Relaxed structures from a DFT study of AlH3(NMe3) adsorbed on Ru(0001), with a quarter layer of O in hcp hollows (2×2)

They can include metastable forms and reference structures, such as a clean host or a free molecule. Learned potentials proposed many of the starting structures, and made any amorphous part.

A slab (AlC3H12NO4Ru64), relaxed in r2SCAN+rVV10 with the first 32 atoms held:
85
Lattice="10.788 0 0 -5.394 9.3427 0 0 0 28" pbc="T T F"
Ru 0 1.557 5
Ru 2.697 1.557 5
Ru 5.394 1.557 5
Ru 8.091 1.557 5
Ru -1.349 3.893 5
Ru 1.349 3.893 5
Ru 4.045 3.893 5
Ru 6.743 3.893 5
Ru -2.697 6.229 5
Ru 0 6.229 5
Ru 2.697 6.229 5
Ru 5.394 6.229 5
Ru -4.045 8.564 5
Ru -1.349 8.564 5
Ru 1.349 8.564 5
Ru 4.045 8.564 5
Ru 1.349 0.779 7.126
Ru 4.045 0.779 7.126
Ru 6.743 0.779 7.126
Ru 9.44 0.779 7.126
Ru 0 3.114 7.126
Ru 2.697 3.114 7.126
Ru 5.394 3.114 7.126
Ru 8.091 3.114 7.126
Ru -1.349 5.45 7.126
Ru 1.349 5.45 7.126
Ru 4.045 5.45 7.126
Ru 6.743 5.45 7.126
Ru -2.697 7.786 7.126
Ru 0 7.786 7.126
Ru 2.697 7.786 7.126
Ru 5.394 7.786 7.126
Ru 0.008 1.555 9.221
Ru 5.399 1.556 9.217
Ru 1.326 3.91 9.243
Ru 4.075 3.896 9.245
Ru -2.691 6.222 9.217
Ru 2.699 6.226 9.216
Ru 5.413 6.206 9.238
Ru 2.701 1.531 9.26
Ru 8.094 1.522 9.27
Ru -1.328 3.9 9.258
Ru 6.718 3.901 9.264
Ru -0.001 6.201 9.263
Ru -4.024 8.58 9.276
Ru -1.369 8.578 9.269
Ru 1.376 8.57 9.257
Ru 4.025 8.576 9.26
Ru 8.092 3.114 11.261
Ru -0.014 3.186 11.339
Ru 4.122 5.438 11.299
Ru 6.66 5.406 11.348
Ru 0.007 7.799 11.283
Ru 5.385 7.775 11.254
Ru 1.429 0.727 11.366
Ru 3.976 0.722 11.359
Ru 6.831 0.712 11.361
Ru 9.354 0.727 11.361
Ru 2.686 3.124 11.354
Ru 5.403 3.202 11.362
Ru -1.302 5.39 11.378
Ru 1.308 5.42 11.382
Ru 2.699 7.835 11.377
Ru -2.7 7.874 11.364
H 0.023 6.304 12.385
O -0.019 1.541 12.49
O 5.425 1.546 12.479
O -2.749 6.22 12.505
O 2.763 6.136 12.751
H 2.636 2.769 13.003
Al 2.999 4.492 13.541
H -0.199 4.69 14.058
H 0.272 3.007 14.346
H 4.276 4.512 14.491
C 0.255 4.009 14.775
H 1.168 6.492 14.886
N 1.638 4.446 15.073
C 1.608 5.821 15.623
H 2.246 2.517 15.666
H -0.334 4.006 15.698
H 2.626 6.145 15.838
C 2.197 3.521 16.088
H 3.199 3.842 16.363
H 1.014 5.84 16.542
H 1.547 3.511 16.968

A slab (AlC3H12NO4Ru64), relaxed in r2SCAN+rVV10 with the first 32 atoms held:
85
Lattice="10.788 0 0 -5.394 9.3427 0 0 0 28" pbc="T T F"
Ru 0 1.557 5
Ru 2.697 1.557 5
Ru 5.394 1.557 5
Ru 8.091 1.557 5
Ru -1.349 3.893 5
Ru 1.349 3.893 5
Ru 4.045 3.893 5
Ru 6.743 3.893 5
Ru -2.697 6.229 5
Ru 0 6.229 5
Ru 2.697 6.229 5
Ru 5.394 6.229 5
Ru -4.045 8.564 5
Ru -1.349 8.564 5
Ru 1.349 8.564 5
Ru 4.045 8.564 5
Ru 1.349 0.779 7.126
Ru 4.045 0.779 7.126
Ru 6.743 0.779 7.126
Ru 9.44 0.779 7.126
Ru 0 3.114 7.126
Ru 2.697 3.114 7.126
Ru 5.394 3.114 7.126
Ru 8.091 3.114 7.126
Ru -1.349 5.45 7.126
Ru 1.349 5.45 7.126
Ru 4.045 5.45 7.126
Ru 6.743 5.45 7.126
Ru -2.697 7.786 7.126
Ru 0 7.786 7.126
Ru 2.697 7.786 7.126
Ru 5.394 7.786 7.126
Ru 0.008 1.556 9.227
Ru 5.402 1.552 9.215
Ru -2.692 6.224 9.216
Ru 2.703 6.225 9.216
Ru 2.705 1.522 9.257
Ru 8.098 1.529 9.27
Ru -1.33 3.906 9.262
Ru 1.32 3.914 9.254
Ru 4.067 3.901 9.268
Ru 6.716 3.905 9.274
Ru 0.006 6.203 9.271
Ru 5.395 6.198 9.277
Ru -4.02 8.565 9.261
Ru -1.369 8.576 9.268
Ru 1.379 8.578 9.274
Ru 4.024 8.58 9.267
Ru 1.439 0.705 11.34
Ru 2.664 3.091 11.305
Ru 8.093 3.113 11.266
Ru -0.015 3.219 11.342
Ru 0.003 7.788 11.267
Ru 5.394 7.788 11.265
Ru 3.979 0.722 11.357
Ru 6.84 0.731 11.365
Ru 9.381 0.745 11.372
Ru 5.394 3.198 11.36
Ru -1.265 5.405 11.356
Ru 1.27 5.421 11.357
Ru 4.126 5.403 11.363
Ru 6.661 5.402 11.366
Ru -2.696 7.869 11.357
Ru 2.703 7.886 11.364
O 5.413 1.54 12.49
O -2.689 6.224 12.489
O 2.699 6.248 12.489
O 0.065 1.582 12.581
H 2.651 3.037 12.98
Al 1.289 2.319 13.973
H 3.388 4.749 14.343
H 4.435 2.618 14.444
H 0.196 3.423 14.378
H 1.613 0.839 14.493
H 1.877 5.058 15.211
C 2.845 4.56 15.267
C 3.938 2.415 15.392
N 2.639 3.11 15.427
H 3.772 1.341 15.476
H 3.419 4.96 16.111
H 4.575 2.756 16.215
C 1.976 2.848 16.716
H 1.019 3.368 16.739
H 1.806 1.776 16.821
H 2.602 3.2 17.544

A slab (AlC3H12NO4Ru64), relaxed in r2SCAN+rVV10 with the first 32 atoms held:
85
Lattice="10.788 0 0 -5.394 9.3427 0 0 0 28" pbc="T T F"
Ru 0 1.557 5
Ru 2.697 1.557 5
Ru 5.394 1.557 5
Ru 8.091 1.557 5
Ru -1.349 3.893 5
Ru 1.349 3.893 5
Ru 4.045 3.893 5
Ru 6.743 3.893 5
Ru -2.697 6.229 5
Ru 0 6.229 5
Ru 2.697 6.229 5
Ru 5.394 6.229 5
Ru -4.045 8.564 5
Ru -1.349 8.564 5
Ru 1.349 8.564 5
Ru 4.045 8.564 5
Ru 1.349 0.779 7.126
Ru 4.045 0.779 7.126
Ru 6.743 0.779 7.126
Ru 9.44 0.779 7.126
Ru 0 3.114 7.126
Ru 2.697 3.114 7.126
Ru 5.394 3.114 7.126
Ru 8.091 3.114 7.126
Ru -1.349 5.45 7.126
Ru 1.349 5.45 7.126
Ru 4.045 5.45 7.126
Ru 6.743 5.45 7.126
Ru -2.697 7.786 7.126
Ru 0 7.786 7.126
Ru 2.697 7.786 7.126
Ru 5.394 7.786 7.126
Ru 0.015 1.552 9.216
Ru 5.391 1.558 9.225
Ru -1.325 3.893 9.25
Ru 6.725 3.881 9.236
Ru -2.699 6.218 9.248
Ru 2.708 6.221 9.215
Ru 5.398 6.204 9.246
Ru -4.028 8.583 9.239
Ru -1.345 8.586 9.228
Ru 2.701 1.52 9.264
Ru 8.106 1.539 9.284
Ru 1.325 3.908 9.267
Ru 4.072 3.907 9.277
Ru 0.006 6.207 9.254
Ru 1.373 8.565 9.278
Ru 4.027 8.58 9.252
Ru 3.978 0.758 11.347
Ru 2.675 3.1 11.286
Ru 8.096 3.145 11.268
Ru -1.302 5.422 11.286
Ru 6.731 5.386 11.319
Ru -2.642 7.827 11.347
Ru -0.02 7.76 11.263
Ru 5.386 7.792 11.304
Ru 6.828 0.724 11.361
Ru 9.365 0.739 11.369
Ru 1.43 0.765 11.354
Ru 0.005 3.203 11.361
Ru 5.395 3.157 11.374
Ru 1.259 5.409 11.361
Ru 4.095 5.421 11.38
Ru 2.691 7.879 11.357
H 3.971 3.843 12.404
O 5.432 1.498 12.514
O 0.005 1.568 12.515
O 2.655 6.265 12.505
H -2.323 7.784 13.003
H 5.145 7.85 12.975
O 6.809 5.364 13.338
Al -4.017 7.087 13.296
H 0.524 0.287 14.652
H 2.29 0.233 14.751
N -4.065 7.742 15.159
H 4.616 7.671 15.246
C -4.028 9.223 15.212
H -1.982 7.546 15.419
H 5.437 6.152 15.664
H -2.925 6.083 15.772
C 5.469 7.237 15.768
C -2.898 7.168 15.871
H 1.321 0.213 16.253
H 5.434 7.516 16.825
H -2.931 7.454 16.926

A slab (AlC3H12NO4Ru64), relaxed in r2SCAN+rVV10 with the first 32 atoms held:
85
Lattice="10.788 0 0 -5.394 9.3427 0 0 0 28" pbc="T T F"
Ru 0 1.557 5
Ru 2.697 1.557 5
Ru 5.394 1.557 5
Ru 8.091 1.557 5
Ru -1.349 3.893 5
Ru 1.349 3.893 5
Ru 4.045 3.893 5
Ru 6.743 3.893 5
Ru -2.697 6.229 5
Ru 0 6.229 5
Ru 2.697 6.229 5
Ru 5.394 6.229 5
Ru -4.045 8.564 5
Ru -1.349 8.564 5
Ru 1.349 8.564 5
Ru 4.045 8.564 5
Ru 1.349 0.779 7.126
Ru 4.045 0.779 7.126
Ru 6.743 0.779 7.126
Ru 9.44 0.779 7.126
Ru 0 3.114 7.126
Ru 2.697 3.114 7.126
Ru 5.394 3.114 7.126
Ru 8.091 3.114 7.126
Ru -1.349 5.45 7.126
Ru 1.349 5.45 7.126
Ru 4.045 5.45 7.126
Ru 6.743 5.45 7.126
Ru -2.697 7.786 7.126
Ru 0 7.786 7.126
Ru 2.697 7.786 7.126
Ru 5.394 7.786 7.126
Ru 0.006 1.552 9.217
Ru 5.399 1.558 9.22
Ru 4.075 3.9 9.247
Ru -2.695 6.224 9.212
Ru 2.7 6.227 9.212
Ru 5.414 6.207 9.24
Ru 2.702 1.531 9.263
Ru 8.094 1.521 9.274
Ru -1.324 3.901 9.269
Ru 1.325 3.904 9.25
Ru 6.717 3.903 9.267
Ru -0.001 6.203 9.258
Ru -4.022 8.579 9.278
Ru -1.366 8.579 9.275
Ru 1.374 8.571 9.263
Ru 4.023 8.575 9.262
Ru 8.078 3.107 11.265
Ru -0.02 3.159 11.349
Ru -1.303 5.413 11.349
Ru 4.106 5.45 11.299
Ru 0.012 7.784 11.262
Ru 5.385 7.774 11.254
Ru 1.427 0.727 11.37
Ru 3.975 0.726 11.363
Ru 6.836 0.713 11.365
Ru 9.363 0.73 11.365
Ru 2.696 3.12 11.352
Ru 5.402 3.21 11.366
Ru 1.327 5.447 11.352
Ru 6.674 5.407 11.351
Ru 2.691 7.816 11.377
Ru -2.695 7.874 11.366
H 0.016 4.71 12.426
O -0.012 1.517 12.517
O 5.427 1.55 12.48
O -2.721 6.234 12.51
O 2.739 6.136 12.796
H 2.614 2.816 13.012
Al 3.064 4.501 13.546
H 0.134 3.403 14.392
H 4.382 4.477 14.442
H -0.03 5.17 14.469
C 0.351 4.291 14.985
N 1.813 4.418 15.174
H 1.75 6.517 15.345
H 2.049 2.338 15.407
C 2.091 5.663 15.93
C 2.276 3.249 15.96
H -0.134 4.207 15.963
H 3.351 3.32 16.114
H 3.164 5.748 16.097
H 1.76 3.229 16.924
H 1.565 5.638 16.889

A slab (AlC3H12NO4Ru64), relaxed in rev-vdW-DF2 with the first 32 atoms held:
85
Lattice="10.8452 0 0 -5.4226 9.3922 0 0 0 28.1484" pbc="T T F"
Ru 0 1.565 5.027
Ru 2.711 1.565 5.027
Ru 5.423 1.565 5.027
Ru 8.134 1.565 5.027
Ru -1.356 3.914 5.027
Ru 1.356 3.914 5.027
Ru 4.066 3.914 5.027
Ru 6.779 3.914 5.027
Ru -2.711 6.262 5.027
Ru 0 6.262 5.027
Ru 2.711 6.262 5.027
Ru 5.423 6.262 5.027
Ru -4.066 8.609 5.027
Ru -1.356 8.609 5.027
Ru 1.356 8.609 5.027
Ru 4.066 8.609 5.027
Ru 1.356 0.783 7.164
Ru 4.066 0.783 7.164
Ru 6.779 0.783 7.164
Ru 9.49 0.783 7.164
Ru 0 3.131 7.164
Ru 2.711 3.131 7.164
Ru 5.423 3.131 7.164
Ru 8.134 3.131 7.164
Ru -1.356 5.479 7.164
Ru 1.356 5.479 7.164
Ru 4.066 5.479 7.164
Ru 6.779 5.479 7.164
Ru -2.711 7.827 7.164
Ru 0 7.827 7.164
Ru 2.711 7.827 7.164
Ru 5.423 7.827 7.164
Ru 2.718 1.532 9.305
Ru 8.14 1.539 9.317
Ru 0.007 1.564 9.276
Ru 5.43 1.561 9.266
Ru -1.338 3.926 9.31
Ru 1.329 3.933 9.302
Ru 4.087 3.922 9.316
Ru 6.753 3.924 9.321
Ru 0.005 6.238 9.317
Ru 5.423 6.233 9.323
Ru -2.707 6.257 9.267
Ru 2.717 6.258 9.266
Ru -4.044 8.611 9.308
Ru -1.375 8.621 9.315
Ru 1.384 8.622 9.32
Ru 4.047 8.624 9.314
Ru 8.136 3.13 11.328
Ru 0.003 7.829 11.328
Ru 5.423 7.83 11.327
Ru 1.442 0.711 11.399
Ru 4.002 0.728 11.415
Ru 6.872 0.737 11.425
Ru 9.433 0.751 11.431
Ru 2.681 3.109 11.368
Ru -0.016 3.231 11.403
Ru 5.423 3.213 11.419
Ru -1.274 5.435 11.415
Ru 4.147 5.434 11.421
Ru 6.699 5.434 11.425
Ru 1.278 5.452 11.415
Ru -2.711 7.909 11.416
Ru 2.716 7.924 11.423
O 0.058 1.585 12.643
O 5.439 1.55 12.559
O -2.704 6.258 12.557
O 2.714 6.279 12.557
H 2.705 3.062 13.056
Al 1.329 2.361 14.047
H 0.232 3.476 14.423
H 3.486 4.771 14.432
H 1.634 0.875 14.576
H 4.486 2.598 14.58
H 1.957 5.127 15.276
C 2.92 4.605 15.356
C 3.968 2.428 15.532
N 2.681 3.158 15.537
H 3.773 1.353 15.639
H 3.492 5.012 16.209
H 4.609 2.773 16.363
C 1.983 2.928 16.819
H 1.03 3.472 16.815
H 1.785 1.854 16.937
H 2.602 3.279 17.663

A slab (AlC3H12NO4Ru64), relaxed in vdW-DF2 with the first 32 atoms held:
85
Lattice="11.1785 0 0 -5.5893 9.6809 0 0 0 29.0136" pbc="T T F"
Ru 0 1.613 5.181
Ru 2.795 1.613 5.181
Ru 5.589 1.613 5.181
Ru 8.384 1.613 5.181
Ru -1.398 4.034 5.181
Ru 1.398 4.034 5.181
Ru 4.191 4.034 5.181
Ru 6.987 4.034 5.181
Ru -2.795 6.455 5.181
Ru 0 6.455 5.181
Ru 2.795 6.455 5.181
Ru 5.589 6.455 5.181
Ru -4.191 8.874 5.181
Ru -1.398 8.874 5.181
Ru 1.398 8.874 5.181
Ru 4.191 8.874 5.181
Ru 1.398 0.807 7.384
Ru 4.191 0.807 7.384
Ru 6.987 0.807 7.384
Ru 9.782 0.807 7.384
Ru 0 3.227 7.384
Ru 2.795 3.227 7.384
Ru 5.589 3.227 7.384
Ru 8.384 3.227 7.384
Ru -1.398 5.647 7.384
Ru 1.398 5.647 7.384
Ru 4.191 5.647 7.384
Ru 6.987 5.647 7.384
Ru -2.795 8.068 7.384
Ru 0 8.068 7.384
Ru 2.795 8.068 7.384
Ru 5.589 8.068 7.384
Ru 5.598 1.609 9.543
Ru -2.792 6.449 9.54
Ru 2.801 6.453 9.543
Ru 0.004 1.61 9.552
Ru 2.807 1.58 9.594
Ru 8.393 1.581 9.61
Ru -1.381 4.05 9.596
Ru 4.212 4.043 9.61
Ru 6.955 4.048 9.609
Ru 1.374 4.058 9.59
Ru 0.004 6.426 9.606
Ru 5.589 6.42 9.614
Ru -4.168 8.875 9.596
Ru -1.421 8.889 9.601
Ru 1.433 8.891 9.614
Ru 4.167 8.895 9.605
Ru 1.502 0.722 11.739
Ru 2.74 3.196 11.719
Ru 8.384 3.224 11.669
Ru -0.02 3.347 11.735
Ru 0.002 8.071 11.669
Ru 5.586 8.071 11.669
Ru 4.114 0.739 11.768
Ru 7.101 0.753 11.787
Ru 9.719 0.772 11.803
Ru 5.586 3.322 11.774
Ru -1.305 5.592 11.771
Ru 1.301 5.615 11.768
Ru 4.282 5.591 11.778
Ru 6.89 5.593 11.78
Ru -2.798 8.162 11.769
Ru 2.804 8.183 11.786
O 5.602 1.594 12.898
O -2.787 6.449 12.897
O 2.793 6.465 12.9
O 0.109 1.669 13.02
H 2.42 3.013 13.437
Al 1.176 2.292 14.604
H 4.417 2.78 14.884
H 3.178 4.886 14.886
H 1.535 0.83 15.11
H 0.077 3.322 15.109
H 3.912 1.451 15.941
C 4.009 2.534 15.862
C 2.766 4.648 15.864
H 1.772 5.089 15.944
N 2.657 3.161 16.018
H 4.693 2.897 16.639
H 3.416 5.067 16.641
C 2.117 2.841 17.377
H 2.032 1.761 17.485
H 1.131 3.292 17.486
H 2.782 3.232 18.155

A slab (AlC3H12NO4Ru64), relaxed in rev-vdW-DF2 with the first 32 atoms held:
85
Lattice="10.8452 0 0 -5.4226 9.3922 0 0 0 28.1484" pbc="T T F"
Ru 0 1.565 5.027
Ru 2.711 1.565 5.027
Ru 5.423 1.565 5.027
Ru 8.134 1.565 5.027
Ru -1.356 3.914 5.027
Ru 1.356 3.914 5.027
Ru 4.066 3.914 5.027
Ru 6.779 3.914 5.027
Ru -2.711 6.262 5.027
Ru 0 6.262 5.027
Ru 2.711 6.262 5.027
Ru 5.423 6.262 5.027
Ru -4.066 8.609 5.027
Ru -1.356 8.609 5.027
Ru 1.356 8.609 5.027
Ru 4.066 8.609 5.027
Ru 1.356 0.783 7.164
Ru 4.066 0.783 7.164
Ru 6.779 0.783 7.164
Ru 9.49 0.783 7.164
Ru 0 3.131 7.164
Ru 2.711 3.131 7.164
Ru 5.423 3.131 7.164
Ru 8.134 3.131 7.164
Ru -1.356 5.479 7.164
Ru 1.356 5.479 7.164
Ru 4.066 5.479 7.164
Ru 6.779 5.479 7.164
Ru -2.711 7.827 7.164
Ru 0 7.827 7.164
Ru 2.711 7.827 7.164
Ru 5.423 7.827 7.164
Ru 2.714 1.53 9.31
Ru 8.148 1.549 9.33
Ru 0.014 1.56 9.265
Ru 5.419 1.566 9.274
Ru -1.335 3.914 9.297
Ru 1.333 3.926 9.313
Ru 4.092 3.927 9.322
Ru 6.762 3.902 9.286
Ru -2.714 6.25 9.298
Ru 0.004 6.242 9.3
Ru 5.426 6.237 9.295
Ru 2.722 6.255 9.265
Ru -4.052 8.628 9.289
Ru -1.351 8.63 9.277
Ru 1.377 8.61 9.325
Ru 4.049 8.625 9.299
Ru 2.689 3.117 11.346
Ru 8.14 3.161 11.331
Ru -1.31 5.451 11.348
Ru -0.021 7.8 11.326
Ru 6.86 0.73 11.421
Ru 9.415 0.744 11.427
Ru 1.434 0.772 11.412
Ru 4.001 0.763 11.407
Ru 0.003 3.216 11.421
Ru 5.424 3.169 11.433
Ru 1.268 5.439 11.42
Ru 6.769 5.416 11.383
Ru 4.113 5.451 11.438
Ru 5.412 7.833 11.361
Ru -2.659 7.868 11.401
Ru 2.704 7.918 11.416
H 3.997 3.865 12.47
O 5.46 1.504 12.586
O 0.001 1.575 12.583
O 2.668 6.299 12.574
H 5.166 7.893 13.045
H -2.353 7.848 13.076
O 6.85 5.406 13.406
Al -4.041 7.142 13.368
H 0.431 0.265 14.751
H 2.209 0.273 14.863
H 4.612 7.635 15.316
N -4.117 7.786 15.254
C -4.133 9.272 15.318
H -2.018 7.663 15.521
H 5.491 6.136 15.739
C 5.482 7.229 15.849
H -2.915 6.154 15.862
C -2.93 7.246 15.969
H 1.223 0.206 16.369
H 5.425 7.503 16.915
H -2.977 7.524 17.034

A slab (AlC3H12NO4Ru64), relaxed in vdW-DF2 with the first 32 atoms held:
85
Lattice="11.1785 0 0 -5.5893 9.6809 0 0 0 29.0136" pbc="T T F"
Ru 0 1.613 5.181
Ru 2.795 1.613 5.181
Ru 5.589 1.613 5.181
Ru 8.384 1.613 5.181
Ru -1.398 4.034 5.181
Ru 1.398 4.034 5.181
Ru 4.191 4.034 5.181
Ru 6.987 4.034 5.181
Ru -2.795 6.455 5.181
Ru 0 6.455 5.181
Ru 2.795 6.455 5.181
Ru 5.589 6.455 5.181
Ru -4.191 8.874 5.181
Ru -1.398 8.874 5.181
Ru 1.398 8.874 5.181
Ru 4.191 8.874 5.181
Ru 1.398 0.807 7.384
Ru 4.191 0.807 7.384
Ru 6.987 0.807 7.384
Ru 9.782 0.807 7.384
Ru 0 3.227 7.384
Ru 2.795 3.227 7.384
Ru 5.589 3.227 7.384
Ru 8.384 3.227 7.384
Ru -1.398 5.647 7.384
Ru 1.398 5.647 7.384
Ru 4.191 5.647 7.384
Ru 6.987 5.647 7.384
Ru -2.795 8.068 7.384
Ru 0 8.068 7.384
Ru 2.795 8.068 7.384
Ru 5.589 8.068 7.384
Ru 0.015 1.608 9.54
Ru 2.807 6.448 9.541
Ru 2.799 1.573 9.597
Ru 5.585 1.616 9.55
Ru 8.399 1.594 9.619
Ru -1.374 4.034 9.581
Ru 6.967 4.022 9.57
Ru 1.367 4.051 9.601
Ru 4.223 4.05 9.61
Ru -2.802 6.444 9.591
Ru 0.006 6.434 9.584
Ru 5.596 6.427 9.585
Ru -4.173 8.892 9.578
Ru -1.397 8.896 9.564
Ru 1.422 8.876 9.615
Ru 4.17 8.891 9.59
Ru 2.766 3.214 11.689
Ru 8.39 3.264 11.669
Ru -1.343 5.614 11.69
Ru 6.969 5.578 11.746
Ru -0.029 8.037 11.665
Ru 5.583 8.076 11.71
Ru 7.082 0.747 11.774
Ru 1.493 0.795 11.757
Ru 4.113 0.778 11.757
Ru 9.691 0.764 11.78
Ru 0 3.335 11.778
Ru 5.593 3.285 11.789
Ru 1.29 5.603 11.775
Ru 4.253 5.613 11.789
Ru -2.744 8.123 11.768
Ru 2.784 8.179 11.771
H 4.086 3.964 12.806
O 0.008 1.625 12.923
O 5.625 1.551 12.922
O 2.751 6.496 12.91
H 5.439 8.127 13.444
H -2.576 8.099 13.503
O 7.024 5.641 13.822
Al -4.177 7.374 13.799
H 0.541 0.279 15.205
H 2.307 0.216 15.35
N -4.261 8.038 15.714
H 4.787 7.965 15.778
C -4.22 9.546 15.78
H -2.165 7.828 16.03
H 5.597 6.449 16.229
C 5.628 7.534 16.32
H -3.121 6.372 16.382
C -3.091 7.456 16.469
H 1.298 0.189 16.822
H 5.578 7.825 17.372
H -3.144 7.753 17.52
